Relaxed structures from a DFT study of ZrCp(NMe2)3 adsorbed on a free monolayer of h-BN

They can include metastable forms and reference structures, such as a clean host or a free molecule. Learned potentials proposed many of the starting structures, and made any amorphous part.

A slab (B25C11H23N28Zr), relaxed in r2SCAN+rVV10 with the first atom held:
88
Lattice="12.5026 0 0 -6.2513 10.8276 0 0 0 24" pbc="T T F"
B 0 1.444 5.028
N 1.248 0.723 5.038
N 8.75 0.723 5.044
N 11.251 0.724 5.023
B 2.497 1.445 5.046
B 4.998 1.444 5.049
B 7.499 1.445 5.047
B 10 1.445 5.031
N -0.002 2.889 5.019
N 2.499 2.889 5.009
N 4.999 2.889 5.023
N 7.5 2.889 5.031
N 10.001 2.889 5.024
B -1.252 3.611 5.012
B 1.249 3.61 5.007
B 3.748 3.61 5.009
B 6.249 3.61 5.019
B 8.749 3.611 5.021
N -1.252 5.055 5.012
N 1.248 5.055 4.995
N 3.748 5.054 5.002
N 6.249 5.054 5
N 8.75 5.054 5.005
B -2.503 5.776 5.008
B -0.002 5.777 5.011
B 2.498 5.776 5.004
B 4.999 5.776 5.001
B 7.499 5.776 4.989
N -2.503 7.22 5.011
N -0.002 7.22 5.029
N 2.498 7.22 5.021
N 4.999 7.22 5.001
N 7.499 7.219 4.968
B -3.753 7.942 4.995
B -1.253 7.942 5.032
B 1.248 7.942 5.035
B 3.749 7.941 5.019
B 6.249 7.942 4.99
N -3.754 9.385 5.019
N 3.749 9.386 5.033
N 6.249 9.385 5.007
B -5.003 10.107 5.032
B -2.504 10.107 5.049
B 2.498 10.108 5.045
B 5 10.107 5.017
N 3.748 0.723 5.061
N 6.249 0.723 5.058
N -1.253 9.386 5.052
N 1.248 9.386 5.051
B -0.003 10.107 5.057
H 2.314 4.104 7.456
H 7.248 7.942 7.489
H -1.053 2.403 7.572
H -3.056 8.841 7.641
H 4.034 2.438 7.688
H 4.72 10.6 7.671
H 0.704 3.827 8.13
C 1.771 3.731 8.335
H 5.884 8.726 8.298
C 6.939 8.472 8.401
C 11.153 0.414 8.52
C 11.403 1.801 8.468
N 2.136 2.364 8.639
C -3.349 9.276 8.609
N -4.752 9.649 8.627
C 3.585 2.255 8.676
H -2.701 10.136 8.791
H 3.905 1.266 9.012
H 2.022 4.41 9.167
H 7.036 7.75 9.229
Zr 1.071 0.725 9.36
H 4.023 2.986 9.373
H -3.12 8.528 9.385
C -0.901 2.261 9.793
C 11.197 0.011 9.877
H -0.676 3.275 10.087
H 4.81 9.833 10.248
C 11.468 1.155 10.665
N 2.044 0.532 11.175
H -4.544 9.297 11.347
H 2.456 2.578 11.384
H 11.57 1.177 11.739
C 2.427 1.667 11.986
C -4.259 10.15 11.966
H 3.424 1.523 12.428
H -3.282 9.927 12.42
H 1.729 1.835 12.823
H -4.984 10.226 12.794

A slab (B25C11H23N28Zr), relaxed in r2SCAN+rVV10 with the first atom held:
88
Lattice="12.5026 0 0 -6.2513 10.8276 0 0 0 24" pbc="T T F"
B 0 1.444 5.028
N 1.25 0.722 5.023
N 3.75 0.722 4.997
N 6.251 0.722 5.025
N 8.752 0.722 5.032
N 11.252 0.722 5.039
B 2.5 1.444 5.011
B 5.001 1.445 5.013
B 7.502 1.446 5.034
B 10.002 1.445 5.032
N 0 2.888 5.023
N 2.501 2.887 5.019
N 5.001 2.888 5.022
N 7.502 2.887 5.049
N 10.002 2.888 5.036
B -1.25 3.61 5.018
B 1.251 3.61 5.024
B 3.752 3.609 5.028
B 8.751 3.61 5.048
N -1.25 5.053 4.997
N 1.25 5.053 5.03
N 3.751 5.053 5.048
N 8.752 5.053 5.028
B -2.501 5.774 5.011
B 0 5.775 5.017
B 2.501 5.775 5.046
B 7.501 5.774 5.05
N -2.501 7.218 5.02
N 0 7.219 5.029
N 7.501 7.218 5.043
B -3.752 7.94 5.029
B -1.25 7.94 5.024
B 1.25 7.94 5.044
N -3.751 9.384 5.025
N -1.251 9.384 5.022
N 1.25 9.385 5.042
N 6.251 9.384 5.05
B -5.002 10.106 5.033
B -2.501 10.106 5.013
B -0.001 10.106 5.025
B 2.501 10.106 5.043
B 5.001 10.106 5.05
B 6.251 3.609 5.057
N 6.251 5.053 5.07
B 5.002 5.775 5.065
N 2.5 7.219 5.055
N 5.001 7.219 5.069
B 3.751 7.94 5.062
B 6.251 7.94 5.057
N 3.751 9.384 5.055
H 3.99 2.063 7.46
H -2.053 4.885 7.537
H 7.328 0.234 7.56
H 8.459 6.135 7.567
H 9.75 1.368 7.715
H 4.353 4.437 7.893
H 5.154 0.872 8.053
C 4.604 1.773 8.324
C 7.836 0.522 8.468
H -1.876 3.415 8.506
C -2.328 4.406 8.489
H 7.075 5.637 8.538
C 8.168 5.665 8.518
C 9.113 1.115 8.55
N 5.493 2.844 8.72
N 8.741 4.338 8.651
C 4.728 4.072 8.862
H 3.9 1.513 9.133
H 5.326 4.866 9.316
H -1.858 5.006 9.286
H 8.498 6.337 9.327
Zr 7.457 2.893 9.414
H 3.854 3.922 9.514
C 7.331 0.384 9.784
C 9.401 1.348 9.916
H 0.118 10.804 10.057
H 10.297 1.805 10.311
C 8.301 0.89 10.68
N 7.106 3.803 11.239
H 8.913 4.861 11.34
H 5.271 2.823 11.514
H 8.213 0.934 11.756
C 8.094 4.546 11.99
C 6.009 3.389 12.087
H 7.654 5.447 12.444
H 5.497 4.257 12.529
H 8.523 3.952 12.813
H 6.346 2.756 12.925

A slab (B25C11H23N28Zr), relaxed in r2SCAN+rVV10 with the first atom held:
88
Lattice="12.5026 0 0 -6.2513 10.8276 0 0 0 24" pbc="T T F"
B 0 1.444 5.028
N 1.25 0.723 5.027
N 3.75 0.722 5.008
N 6.251 0.723 5.008
N 8.752 0.723 5.029
N 11.252 0.723 5.037
B 2.502 1.444 5.017
B 4.999 1.443 5.01
B 7.501 1.444 5.012
B 10.002 1.444 5.035
N 0 2.888 5.028
N 2.501 2.888 5.006
N 5.001 2.888 5.008
N 7.501 2.888 5.008
N 10.002 2.888 5.039
B -1.25 3.61 5.04
B 1.251 3.61 5.021
B 3.751 3.609 5.014
B 6.25 3.609 5.015
B 8.751 3.61 5.032
N -1.25 5.054 5.048
N 1.251 5.054 5.033
N 3.751 5.054 5.02
N 6.251 5.054 5.037
N 8.752 5.054 5.049
B 0 5.776 5.042
B 2.501 5.775 5.03
B 5.001 5.775 5.037
B 7.501 5.776 5.048
N -2.5 7.22 5.047
N 0 7.22 5.038
N 2.501 7.219 5.039
B -3.751 7.942 5.049
B -1.25 7.942 5.033
B 1.251 7.941 5.031
B 3.751 7.941 5.045
N -3.75 9.385 5.041
N -1.25 9.385 5.016
N 1.25 9.385 5.02
N 3.751 9.385 5.045
B -5 10.107 5.041
B -2.5 10.108 5.026
B -0.001 10.107 5.017
B 2.5 10.106 5.031
B 5.001 10.106 5.045
B -2.5 5.776 5.05
N 5.001 7.219 5.051
N 7.502 7.219 5.057
B 6.251 7.941 5.055
N 6.252 9.385 5.052
H 1.485 2.349 7.537
H 5.995 2.005 7.565
H 2.973 4.27 7.64
H -2.238 8.766 7.558
H 0.181 9.089 7.632
H 7.727 1.983 7.914
H 6.834 3.522 7.909
C 6.775 2.46 8.197
H 1.856 0.899 8.466
C 1.933 1.991 8.475
C -2.3 9.321 8.505
H -3.286 9.796 8.529
N 3.306 2.419 8.605
C 3.398 3.863 8.571
H 4.439 4.19 8.63
C 0.054 9.661 8.564
N -1.243 10.299 8.619
H 0.857 10.402 8.61
H 1.295 2.366 9.295
H -2.269 8.572 9.317
H 2.848 4.338 9.403
H 0.205 8.949 9.395
Zr 4.703 1.265 9.638
N 6.472 2.289 9.604
H 8.468 2.435 10.265
H 7.576 3.962 10.257
C 7.478 2.882 10.445
H -3.98 10.684 11.057
C 3.155 0.374 11.404
H 2.466 2.489 11.547
H 7.233 2.744 11.497
H -1.595 9.563 11.57
C 3.255 1.762 11.668
C -1.84 10.608 11.681
C 5.29 0.803 12.091
C 4.575 2.028 12.084
H 4.973 2.999 12.339
H 6.33 0.673 12.354

A slab (B25C11H23N28Zr), relaxed in r2SCAN+rVV10 with the first atom held:
88
Lattice="12.5026 0 0 -6.2513 10.8276 0 0 0 24" pbc="T T F"
B 0 1.444 5.028
N 1.251 0.722 5.034
N 3.751 0.723 5.033
N 6.252 0.722 5.02
N 8.752 0.723 4.996
N 11.253 0.722 4.991
B 2.5 1.445 5.029
B 5.002 1.443 5.024
B 7.502 1.444 5.01
B 10.003 1.444 4.991
N 0 2.887 5.025
N 2.5 2.888 5.014
N 5 2.888 5.015
N 7.502 2.888 5.014
N 10.002 2.888 4.998
B -1.249 3.609 5.017
B 1.249 3.61 5.017
B 3.75 3.61 4.995
B 6.252 3.61 5.013
B 8.753 3.609 5.013
N -1.25 5.053 5.022
N 1.25 5.053 4.983
N 3.751 5.053 4.973
N 6.252 5.053 5.011
N 8.752 5.053 5.029
B -2.5 5.775 5.032
B 0.001 5.774 5.007
B 2.5 5.774 4.972
B 5.001 5.775 4.99
B 7.502 5.775 5.025
N -2.5 7.219 5.044
N 0.001 7.219 5.013
N 2.501 7.219 4.968
N 5.001 7.219 4.99
N 7.502 7.219 5.03
B -3.75 7.94 5.043
B -1.249 7.941 5.034
B 1.251 7.941 4.994
B 3.751 7.941 4.978
B 6.252 7.941 5.008
N -1.25 9.384 5.036
N 1.251 9.384 5.003
N 3.751 9.384 4.981
N 6.252 9.384 5.001
B -5.002 10.107 5.029
B -2.499 10.106 5.042
B 0.001 10.106 5.022
B 2.501 10.106 4.992
B 5.002 10.107 4.988
N -3.75 9.385 5.051
H 2.073 5.991 7.459
H 10.287 1.681 7.558
H 3.765 2.568 7.568
H 5.159 10.453 7.552
H 2.524 0.201 7.688
H -0.316 5.745 7.856
H 3.201 4.774 8.068
C 2.318 5.359 8.324
H -5.822 10.229 8.425
C 2.786 0.821 8.533
C 10.778 1.944 8.506
C 3.437 2.072 8.469
H -1.654 3.034 8.537
C 5.706 10.715 8.469
N -0.418 1.319 8.616
N 1.203 4.515 8.693
C 0.009 5.334 8.825
H 2.589 6.049 9.141
H 10.104 1.632 9.32
H -0.821 4.766 9.251
H 5.143 10.268 9.305
Zr 1.071 2.551 9.383
H 0.187 6.189 9.496
C 3.575 2.562 9.791
C 2.519 0.536 9.893
H 4.021 3.504 10.077
H -4.236 10.487 10.274
C 3.012 1.61 10.672
N 0.168 2.941 11.203
H 11.575 1.156 11.301
H 1.192 4.751 11.486
H 2.955 1.693 11.747
C -0.593 1.966 11.953
C 0.61 4.023 12.056
H 11.019 2.422 12.412
H -0.244 4.552 12.505
H -0.004 1.522 12.773
H 1.238 3.665 12.89
